Relaxed structures from a DFT study of a free-standing (111) film of 5 cation layers cut from polar orthorhombic (Pca21) Hf0.5Zr0.5O2; polar axis c, Hf and Zr in alternate planes, with 1 × (NH2⁻ added on the positive face and H⁺ added on the negative face) per 45 Å² cell

They can include metastable forms, forms that only their symmetry keeps from distorting, and reference structures, such as a clean host or a free molecule. Many lattices were held, and may come from another functional. Learned potentials proposed many of the starting structures, and made any amorphous part.

A film (3 H, 10 Hf, 1 N, 40 O and 10 Zr atoms), relaxed in r2SCAN+rVV10:
64
Lattice="7.1419 0 0 3.5415 6.3552 0 0 0 30" pbc="T T F"
H 5.68 5.367 6.981
H 5.745 3.74 7.108
N 5.657 4.599 7.645
O 0.757 0.365 8.26
O 8.732 5.718 8.27
O 3.682 2.525 8.411
Zr 3.634 4.886 8.883
O 6.865 2.618 9.127
Hf 5.265 1.275 9.202
Zr 1.859 1.733 9.181
Hf 7.197 4.657 9.296
O 3.38 0.306 9.819
O 9.086 3.743 9.955
O 5.062 4.7 10.26
O 6.355 0.061 10.459
O 4.631 2.078 11.085
O 1.595 1.434 11.206
O 7.253 4.632 11.481
Zr 3.494 0.464 11.969
Hf 8.825 3.376 12.128
Zr 5.351 3.712 12.064
Hf 7.182 0.243 12.264
O 3.337 4.512 12.375
O 6.972 2.303 12.759
O 5.467 5.783 12.948
O 5.176 0.228 13.069
O 2.866 2.041 13.308
O 8.182 4.087 14.058
O 5.162 3.444 14.17
O 7.258 0.295 14.494
Zr 7.037 2.473 14.901
Zr 8.92 5.725 15.009
Hf 5.236 5.371 15.08
O 3.369 0.166 15.23
Hf 3.594 2.266 15.195
O 3.374 4.314 15.715
O 5.446 1.45 15.881
O 1.602 2.208 15.983
O 6.443 4.072 16.257
O 4.634 6.064 17.021
O 8.738 5.485 17.128
O 3.663 2.315 17.429
Zr 3.449 4.494 17.835
Zr 1.798 1.366 17.948
Hf 5.229 1.058 18.072
Hf 7.156 4.308 18.126
O 6.929 2.178 18.155
O 6.928 6.323 18.673
O 8.993 3.47 18.803
O 5.175 4.168 18.911
O 10.033 6.086 19.22
O 1.603 1.175 20.044
O 4.596 1.754 19.986
O 7.24 4.37 20.387
Zr 5.322 3.49 20.845
Zr 3.471 0.122 20.889
Hf 8.725 3.006 20.879
Hf 7.029 0.004 21.111
O 3.284 4.11 21.158
O 6.886 2.142 21.597
O 5.276 5.498 21.657
O 8.715 6.189 21.873
O 2.697 1.708 22.235
H 3.165 2.002 23.019

A film (3 H, 10 Hf, 1 N, 40 O and 10 Zr atoms), relaxed in r2SCAN+rVV10:
64
Lattice="7.1419 0 0 3.5415 6.3552 0 0 0 30.1" pbc="T T F"
H 5.69 5.363 6.992
H 5.756 3.735 7.118
N 5.668 4.594 7.655
O 0.769 0.359 8.273
O 8.742 5.714 8.281
O 3.692 2.521 8.427
Zr 3.645 4.88 8.893
O 6.876 2.612 9.137
Hf 5.276 1.269 9.214
Zr 1.869 1.728 9.196
Hf 7.207 4.652 9.307
O 3.39 0.301 9.832
O 9.094 3.739 9.967
O 5.073 4.694 10.27
O 6.366 0.057 10.472
O 4.642 2.073 11.098
O 1.605 1.43 11.221
O 7.262 4.627 11.494
Zr 3.504 0.46 11.982
Hf 8.835 3.372 12.142
Zr 5.36 3.708 12.076
Hf 7.19 0.239 12.278
O 3.347 4.508 12.385
O 6.981 2.3 12.774
O 5.476 5.779 12.963
O 5.185 0.223 13.084
O 2.878 2.039 13.322
O 8.193 4.084 14.073
O 5.171 3.441 14.185
O 7.266 0.29 14.511
Zr 7.045 2.47 14.914
Zr 8.929 5.721 15.028
Hf 5.245 5.366 15.097
O 3.378 0.163 15.246
Hf 3.601 2.263 15.21
O 3.385 4.31 15.737
O 5.454 1.449 15.898
O 1.612 2.204 15.995
O 6.455 4.069 16.274
O 4.654 6.055 17.041
O 8.746 5.485 17.144
O 3.67 2.313 17.454
Zr 3.459 4.492 17.861
Zr 1.805 1.365 17.962
Hf 5.239 1.056 18.085
Hf 7.157 4.304 18.147
O 6.936 2.177 18.165
O 6.947 6.321 18.703
O 8.992 3.475 18.819
O 5.185 4.165 18.947
O 10.046 6.094 19.223
O 1.616 1.179 20.046
O 4.619 1.752 20.024
O 7.238 4.356 20.422
Zr 3.491 0.123 20.907
Hf 8.74 3.005 20.897
Zr 5.325 3.484 20.891
O 3.311 4.118 21.118
Hf 10.582 6.354 21.118
O 6.928 2.125 21.642
O 5.293 5.528 21.715
O 8.737 6.15 21.877
O 2.807 1.77 22.259
H 2.494 1.446 23.108

A film (3 H, 10 Hf, 1 N, 40 O and 10 Zr atoms), relaxed in r2SCAN+rVV10:
64
Lattice="7.1419 0 0 3.5415 6.3552 0 0 0 30.2" pbc="T T F"
H 8.608 3.861 6.999
H 7.358 2.834 7.207
N 8.043 3.397 7.705
O 0.985 0.152 8.383
O 8.789 5.868 8.478
O 3.682 2.631 8.645
Zr 1.781 1.787 9.227
Zr 3.481 4.993 9.235
Hf 5.136 1.375 9.451
Hf 7.315 4.593 9.489
O 6.798 2.532 9.588
O 3.384 0.277 10
O 9.078 3.792 10.231
O 5.197 4.572 10.236
O 6.4 0.047 10.643
O 4.567 2.082 11.339
O 1.595 1.45 11.355
O 7.272 4.652 11.696
Zr 3.464 0.459 12.137
Zr 5.386 3.734 12.201
Hf 8.843 3.36 12.332
Hf 7.189 0.28 12.466
O 3.378 4.513 12.48
O 6.964 2.321 12.943
O 5.448 5.781 13.109
O 5.177 0.224 13.243
O 2.823 2.032 13.517
O 5.157 3.448 14.331
O 8.193 4.089 14.254
O 7.26 0.303 14.675
Zr 7.031 2.485 15.087
Zr 8.912 5.739 15.186
Hf 5.229 5.365 15.259
O 3.362 0.164 15.406
Hf 3.588 2.271 15.378
O 3.373 4.319 15.891
O 5.441 1.455 16.063
O 1.594 2.216 16.176
O 6.429 4.072 16.439
O 4.629 6.064 17.199
O 8.731 5.486 17.309
O 3.657 2.317 17.611
Zr 3.442 4.495 18.013
Zr 1.791 1.366 18.131
Hf 5.222 1.059 18.255
O 6.921 2.18 18.34
Hf 7.151 4.309 18.309
O 6.921 6.325 18.854
O 8.987 3.471 18.986
O 5.168 4.17 19.093
O 10.027 6.087 19.401
O 1.597 1.175 20.228
O 4.588 1.756 20.168
O 7.233 4.373 20.568
Zr 5.315 3.492 21.027
Zr 3.465 0.124 21.073
Hf 8.719 3.007 21.061
Hf 7.023 0.005 21.293
O 3.277 4.111 21.343
O 6.878 2.144 21.776
O 5.27 5.499 21.84
O 8.708 6.191 22.056
O 2.69 1.71 22.418
H 3.159 2.005 23.201
